Relaxed crystal structures

Ta4SiS2 (I4/mcm), relaxed in r2SCAN:
{"group": "I4/mcm", "cell": {"a": 9.866, "c": 4.764}, "sites": [["Ta", "16k", 0.0825, 0.215, 0], ["Si", "4a", 0, 0, 0.25], ["S", "8h", 0.1517, 0.6517, 0]]}

Ta10Ge6Si (P-31m), relaxed in r2SCAN:
{"group": "P-31m", "cell": {"a": 7.743, "c": 5.351}, "sites": [["Ta", "2c", "1/3", "2/3", 0], ["Ta", "2d", "1/3", "2/3", 0.5], ["Ta", "6k", 0.2593, 0, 0.2711], ["Ge", "6k", 0.607, 0, 0.2462], ["Si", "1a", 0, 0, 0]]}

Ta12Re4CuS4 (P-42m), relaxed in r2SCAN:
{"group": "P-42m", "cell": {"a": 4.597, "c": 16.597}, "sites": [["Cu", "1a", 0, 0, 0], ["S", "4n", 0.2578, 0.2578, 0.0946], ["Ta", "4n", 0.2512, 0.2512, 0.8429], ["Ta", "4n", 0.2499, 0.2499, 0.262], ["Re", "4n", 0.2503, 0.2503, 0.6459], ["Ta", "4n", 0.2503, 0.2503, 0.448]]}

Ta16CuS4 (P-42m), relaxed in r2SCAN:
{"group": "P-42m", "cell": {"a": 4.694, "c": 16.588}, "sites": [["Cu", "1a", 0, 0, 0], ["S", "4n", 0.2585, 0.2585, 0.0916], ["Ta", "4n", 0.2501, 0.2501, 0.8455], ["Ta", "4n", 0.2494, 0.2494, 0.2544], ["Ta", "4n", 0.2496, 0.2496, 0.6494], ["Ta", "4n", 0.2497, 0.2497, 0.4507]]}

Ta2S (P2/c), relaxed in r2SCAN:
{"group": "P2/c", "cell": {"a": 7.748, "b": 7.412, "c": 5.598, "beta": 100.9}, "sites": [["Ta", "2a", 0, 0, 0], ["Ta", "2e", 0, 0.3489, 0.25], ["Ta", "4g", 0.3199, 0.0968, 0.3461], ["Ta", "4g", 0.1905, 0.7193, 0.3092], ["S", "4g", 0.3022, 0.4134, 0.2117], ["S", "2f", 0.5, 0.8222, 0.25]]}

Ta4S (P4/nmm), relaxed in r2SCAN:
{"group": "P4/nmm", "origin": 2, "cell": {"a": 3.302, "c": 16.304}, "sites": [["S", "2c", 0.25, 0.25, 0.0825], ["Ta", "2c", 0.25, 0.25, 0.855], ["Ta", "2c", 0.25, 0.25, 0.2487], ["Ta", "2c", 0.25, 0.25, 0.6526], ["Ta", "2c", 0.25, 0.25, 0.4497]]}

Ta20W4AsS3 (P4mm), relaxed in r2SCAN:
{"group": "P4mm", "cell": {"a": 4.654, "c": 22.66}, "sites": [["Ta", "2c", 0.5, 0, 0], ["S", "1b", 0.5, 0.5, 0.0425], ["As", "1a", 0, 0, 0.0535], ["S", "2c", 0.5, 0, 0.1634], ["Ta", "1a", 0, 0, 0.2072], ["Ta", "1b", 0.5, 0.5, 0.2077], ["Ta", "2c", 0.5, 0, 0.2831], ["Ta", "1a", 0, 0, 0.3535], ["Ta", "1b", 0.5, 0.5, 0.3532], ["Ta", "2c", 0.5, 0, 0.4287], ["W", "1a", 0, 0, 0.498], ["W", "1b", 0.5, 0.5, 0.498], ["Ta", "2c", 0.5, 0, 0.566], ["Ta", "1a", 0, 0, 0.642], ["Ta", "1b", 0.5, 0.5, 0.6421], ["W", "2c", 0.5, 0, 0.71], ["Ta", "1a", 0, 0, 0.7793], ["Ta", "1b", 0.5, 0.5, 0.7792], ["Ta", "2c", 0.5, 0, 0.8543], ["Ta", "1a", 0, 0, 0.925], ["Ta", "1b", 0.5, 0.5, 0.9239]]}

Ta14Nb4W6GeS3 (P4mm), relaxed in r2SCAN:
{"group": "P4mm", "cell": {"a": 4.643, "c": 22.34}, "sites": [["Nb", "2c", 0.5, 0, 0], ["S", "1b", 0.5, 0.5, 0.0388], ["Ge", "1a", 0, 0, 0.0547], ["S", "2c", 0.5, 0, 0.1532], ["Nb", "1a", 0, 0, 0.1953], ["Nb", "1b", 0.5, 0.5, 0.1965], ["Ta", "2c", 0.5, 0, 0.275], ["Ta", "1a", 0, 0, 0.3469], ["Ta", "1b", 0.5, 0.5, 0.3465], ["Ta", "2c", 0.5, 0, 0.4231], ["W", "1a", 0, 0, 0.4935], ["W", "1b", 0.5, 0.5, 0.4935], ["Ta", "2c", 0.5, 0, 0.5629], ["Ta", "1a", 0, 0, 0.6399], ["Ta", "1b", 0.5, 0.5, 0.64], ["W", "2c", 0.5, 0, 0.7086], ["Ta", "1a", 0, 0, 0.7808], ["Ta", "1b", 0.5, 0.5, 0.7803], ["W", "2c", 0.5, 0, 0.8528], ["Ta", "1a", 0, 0, 0.9221], ["Ta", "1b", 0.5, 0.5, 0.9204]]}

Ta14Nb4W6GeS3 (P4mm), relaxed in PBEsol:
{"group": "P4mm", "cell": {"a": 4.609, "c": 22.024}, "sites": [["Nb", "2c", 0.5, 0, 0], ["S", "1b", 0.5, 0.5, 0.0399], ["Ge", "1a", 0, 0, 0.0555], ["S", "2c", 0.5, 0, 0.1435], ["Nb", "1a", 0, 0, 0.1873], ["Nb", "1b", 0.5, 0.5, 0.1877], ["Ta", "2c", 0.5, 0, 0.2677], ["Ta", "1a", 0, 0, 0.3401], ["Ta", "1b", 0.5, 0.5, 0.3397], ["Ta", "2c", 0.5, 0, 0.4167], ["W", "1a", 0, 0, 0.4881], ["W", "1b", 0.5, 0.5, 0.4882], ["Ta", "2c", 0.5, 0, 0.5587], ["Ta", "1a", 0, 0, 0.6359], ["Ta", "1b", 0.5, 0.5, 0.6359], ["W", "2c", 0.5, 0, 0.7058], ["Ta", "1a", 0, 0, 0.7786], ["Ta", "1b", 0.5, 0.5, 0.7782], ["W", "2c", 0.5, 0, 0.8515], ["Ta", "1a", 0, 0, 0.9214], ["Ta", "1b", 0.5, 0.5, 0.9199]]}

Ta3Si2 (I-42m), relaxed in r2SCAN:
{"group": "I-42m", "cell": {"a": 9.961, "c": 4.908}, "sites": [["Ta", "2a", 0, 0, 0], ["Ta", "16j", 0.0806, 0.7175, 0.7523], ["Si", "4c", 0, 0.5, 0], ["Si", "8i", 0.1558, 0.1558, 0.733]]}

Ta16Ni3Si4 (P422), relaxed in r2SCAN:
{"group": "P422", "cell": {"a": 6.122, "c": 9.95}, "sites": [["Ta", "8p", 0.147, 0.674, 0.1244], ["Ta", "8p", 0.1555, 0.3358, 0.3762], ["Ni", "2g", 0, 0, 0.2564], ["Ni", "1b", 0, 0, 0.5], ["Si", "1c", 0.5, 0.5, 0], ["Si", "2h", 0.5, 0.5, 0.2447], ["Si", "1d", 0.5, 0.5, 0.5]]}

Ta3Re2 (I4/mmm), relaxed in r2SCAN:
{"group": "I4/mmm", "cell": {"a": 3.194, "c": 16.173}, "sites": [["Ta", "2a", 0, 0, 0], ["Ta", "4e", 0, 0, 0.1954], ["Re", "4e", 0, 0, 0.4011]]}

Ta3Re2 (I4/mmm), relaxed in PBEsol:
{"group": "I4/mmm", "cell": {"a": 3.178, "c": 16.107}, "sites": [["Ta", "2a", 0, 0, 0], ["Ta", "4e", 0, 0, 0.1956], ["Re", "4e", 0, 0, 0.401]]}
